Relaxed surfaces of SnGe2O6 (P42/mnm)

Miller indices refer to the conventional cell with roughly a = 4.5 Å, c = 8.9 Å. A slab's termination, or an adsorbate's site, needn't be the most stable one. Unless it was free, the lattice is the bulk crystal's, which may come from another functional.

A (101) slab (12 Ge, 36 O and 6 Sn atoms), relaxed in r2SCAN:
54
Lattice="4.5332 0 0 0 10.015 0 0 0 25.4187" pbc="T T F"
O 0.534 4.715 6.995
O 1.732 9.722 6.995
O 3.653 1.824 7.159
O 3.147 6.832 7.159
Ge 4.461 3.234 7.67
Ge 2.339 8.241 7.67
Sn 2.374 0.93 8.488
Sn 4.426 5.938 8.488
O 1.327 2.67 8.635
O 0.94 7.678 8.635
O 3.46 4.16 8.859
O 3.34 9.167 8.859
O 0.923 0.236 9.938
O 1.344 5.243 9.938
O 3.216 1.894 10.132
Ge 2.22 3.547 10.089
O 3.583 6.901 10.132
Ge 0.047 8.555 10.089
O 0.911 2.852 11.196
O 1.356 7.859 11.196
Ge 0.029 1.19 11.331
Ge 2.237 6.198 11.331
O 3.043 4.506 11.466
O 3.757 9.514 11.466
O 1.368 0.674 12.636
O 0.898 5.682 12.636
Sn 0 3.859 12.709
Sn 2.267 8.867 12.709
O 3.635 2.037 12.783
O 3.165 7.045 12.783
O 1.49 3.212 13.953
O 0.777 8.22 13.953
Ge 2.296 1.521 14.087
Ge 4.504 6.528 14.087
O 3.623 4.867 14.222
O 3.177 9.874 14.222
O 0.95 0.818 15.287
Ge 2.314 4.171 15.33
O 1.317 5.825 15.287
Ge 4.486 9.179 15.33
O 3.189 2.475 15.481
O 3.611 7.483 15.481
O 1.073 3.559 16.559
O 1.193 8.567 16.559
O 3.593 0.041 16.784
O 3.206 5.048 16.784
Sn 0.107 1.781 16.931
Sn 2.159 6.788 16.931
Ge 0.072 4.485 17.748
Ge 2.194 9.492 17.748
O 1.386 0.887 18.26
O 0.88 5.894 18.26
O 3.999 3.004 18.424
O 2.801 8.011 18.424

A (201) slab (20 Ge, 60 O and 10 Sn atoms), relaxed in r2SCAN:
90
Lattice="4.5332 0 0 0 18.4268 0 0 0 26.7091" pbc="T T F"
O 0.469 6.254 7.094
O 3.651 3.394 7.796
O 0.587 9.468 7.855
Ge 4.456 4.876 8.048
O 1.753 1.187 8.096
Sn 0.037 7.69 8.465
O 0.827 12.048 8.701
O 3.175 16.819 8.85
O 3.456 6.018 9.021
O 1.348 4.484 9.065
Ge 2.348 18.288 9.073
O 0.675 14.742 9.17
Sn 2.384 2.706 9.274
Ge 0.155 10.494 9.264
O 3.481 8.904 9.685
O 1.36 7.219 9.927
Ge 0.178 13.223 9.905
O 3.355 1.044 10.021
O 0.943 17.918 10.114
O 3.611 11.663 10.262
Sn 4.408 16.12 10.346
Ge 2.262 5.577 10.375
O 1.314 9.988 10.586
O 3.246 3.987 10.691
O 0.951 2.329 10.843
O 3.502 14.386 10.985
Ge 2.271 8.437 11.076
Ge 0.077 0.662 11.322
O 1.32 12.989 11.303
O 3.085 6.799 11.515
O 0.935 5.135 11.575
O 3.605 17.487 11.72
Sn 2.327 11.294 11.808
O 1.381 15.824 11.903
Ge 0.065 3.529 12.03
O 3.22 9.543 12.275
O 0.945 8.182 12.444
Ge 2.268 14.208 12.384
O 3.794 1.91 12.489
O 1.382 0.237 12.566
Sn 0.031 6.427 12.882
O 3.24 12.634 12.978
Ge 2.282 17.057 13.027
O 0.848 10.939 13.196
O 3.659 4.656 13.283
O 1.393 3.309 13.426
O 3.115 15.453 13.513
Ge 0.015 9.335 13.682
O 0.974 13.758 13.731
Sn 2.298 1.538 13.827
O 3.649 7.729 14.143
O 1.527 6.056 14.22
Ge 0.002 12.184 14.325
O 3.212 18.21 14.265
O 0.954 16.85 14.434
Ge 2.332 4.436 14.679
O 3.648 10.568 14.806
Sn 0.061 15.098 14.901
O 1.338 8.906 14.99
O 3.202 2.831 15.135
O 0.819 1.167 15.194
Ge 2.343 7.304 15.387
O 3.587 13.403 15.406
Ge 0.005 17.955 15.633
O 1.235 12.006 15.724
O 3.218 5.636 15.866
O 0.98 3.978 16.018
O 3.581 16.404 16.123
Ge 4.528 2.389 16.335
Sn 2.141 10.272 16.363
O 1.344 14.729 16.447
O 3.209 8.474 16.595
O 1.089 6.922 16.688
O 3.626 0.746 16.782
Ge 2.445 13.169 16.804
O 1.215 17.489 17.024
Sn 0.117 5.26 17.435
Ge 2.421 15.898 17.445
O 2.942 11.651 17.539
O 3.614 3.481 17.645
Ge 0.081 8.105 17.636
O 1.189 1.947 17.688
O 0.908 9.573 17.859
O 3.094 14.344 18.009
Sn 2.304 0.275 18.244
O 4.02 6.779 18.613
Ge 2.189 3.089 18.661
O 1.384 4.572 18.913
O 2.853 16.925 18.854
O 2.736 1.711 19.615

A (110) slab (16 Ge, 48 O and 8 Sn atoms), relaxed in r2SCAN:
72
Lattice="6.4109 0 0 0 8.9303 0 0 0 26.4728" pbc="T T F"
O 0 0 7.117
O 0 2.86 7.076
O 0 6.07 7.076
Ge 0 1.472 8.173
Sn 0 4.465 8.228
Ge 0 7.458 8.173
O 1.992 1.612 8.274
O 4.419 1.612 8.274
O 1.992 7.318 8.274
O 4.419 7.318 8.274
O 2.069 4.465 8.376
O 4.342 4.465 8.376
Sn 3.205 0 8.501
Ge 3.205 2.994 8.647
Ge 3.205 5.936 8.647
O 0 0 9.489
O 0 2.903 9.662
O 0 6.027 9.662
O 3.205 2.905 10.435
O 3.205 6.025 10.435
O 3.205 0 10.505
Sn 0 0 11.511
Ge 0 2.973 11.505
Ge 0 5.957 11.505
O 1.302 1.569 11.606
O 5.109 1.569 11.606
O 1.175 4.465 11.638
O 5.235 4.465 11.638
O 1.302 7.361 11.606
O 5.109 7.361 11.606
Ge 3.205 1.475 11.729
Ge 3.205 7.455 11.729
Sn 3.205 4.465 11.796
O 3.205 0 12.87
O 3.205 2.854 12.993
O 3.205 6.076 12.993
O 0 2.854 13.48
O 0 6.076 13.48
O 0 0 13.602
Ge 0 1.475 14.744
Sn 0 4.465 14.677
Ge 0 7.455 14.744
O 2.03 4.465 14.835
O 4.381 4.465 14.835
O 1.904 1.569 14.867
O 4.507 1.569 14.867
O 1.904 7.361 14.867
O 4.507 7.361 14.867
Sn 3.205 0 14.962
Ge 3.205 2.973 14.968
Ge 3.205 5.957 14.968
O 0 0 15.968
O 0 2.905 16.038
O 0 6.025 16.038
O 3.205 2.903 16.811
O 3.205 6.027 16.811
O 3.205 0 16.984
Ge 0 2.994 17.826
Ge 0 5.936 17.826
Sn 0 0 17.972
O 1.136 4.465 18.097
O 5.275 4.465 18.097
O 1.214 1.612 18.199
O 5.197 1.612 18.199
Sn 3.205 4.465 18.244
O 1.214 7.318 18.199
O 5.197 7.318 18.199
Ge 3.205 1.472 18.3
Ge 3.205 7.458 18.3
O 3.205 0 19.356
O 3.205 2.86 19.397
O 3.205 6.07 19.397

A (100) slab (12 Ge, 36 O and 6 Sn atoms), relaxed in r2SCAN:
54
Lattice="4.5332 0 0 0 8.9303 0 0 0 27.4348" pbc="T T F"
O 1.687 2.824 7.008
O 1.687 6.106 7.008
O 1.427 0 7.172
Sn 2.265 4.465 8.016
Ge 2.082 1.439 8.062
Ge 2.082 7.491 8.062
O 3.164 0 8.766
O 3.294 2.89 8.891
O 3.294 6.04 8.891
O 0.926 1.569 9.468
O 0.872 4.465 9.5
O 0.926 7.361 9.468
Sn 4.456 0 10.333
Ge 4.505 2.989 10.307
Ge 4.505 5.941 10.307
O 3.682 4.465 11.133
O 3.564 1.589 11.214
O 3.564 7.341 11.214
O 1.306 2.889 11.686
O 1.306 6.041 11.686
O 1.387 0 11.764
Ge 2.221 1.491 12.584
Sn 2.231 4.465 12.581
Ge 2.221 7.44 12.584
O 3.059 0 13.397
O 3.143 2.886 13.488
O 3.143 6.044 13.488
O 0.876 1.579 13.947
O 0.876 7.351 13.947
O 0.792 4.465 14.038
Sn 4.498 0 14.854
Ge 4.488 2.974 14.851
Ge 4.488 5.956 14.851
O 3.572 1.576 15.749
O 3.654 4.465 15.671
O 3.572 7.355 15.749
O 1.297 2.876 16.221
O 1.297 6.055 16.221
O 1.415 0 16.301
Ge 2.238 1.476 17.128
Sn 2.189 4.465 17.102
Ge 2.238 7.454 17.128
O 3.138 0 17.935
O 3.193 2.896 17.967
O 3.193 6.034 17.967
O 1.027 1.575 18.544
O 1.027 7.355 18.544
O 0.898 4.465 18.668
Sn 4.531 0 19.419
Ge 4.348 3.026 19.373
Ge 4.348 5.905 19.373
O 3.693 4.465 20.263
O 3.954 1.641 20.427
O 3.954 7.289 20.427
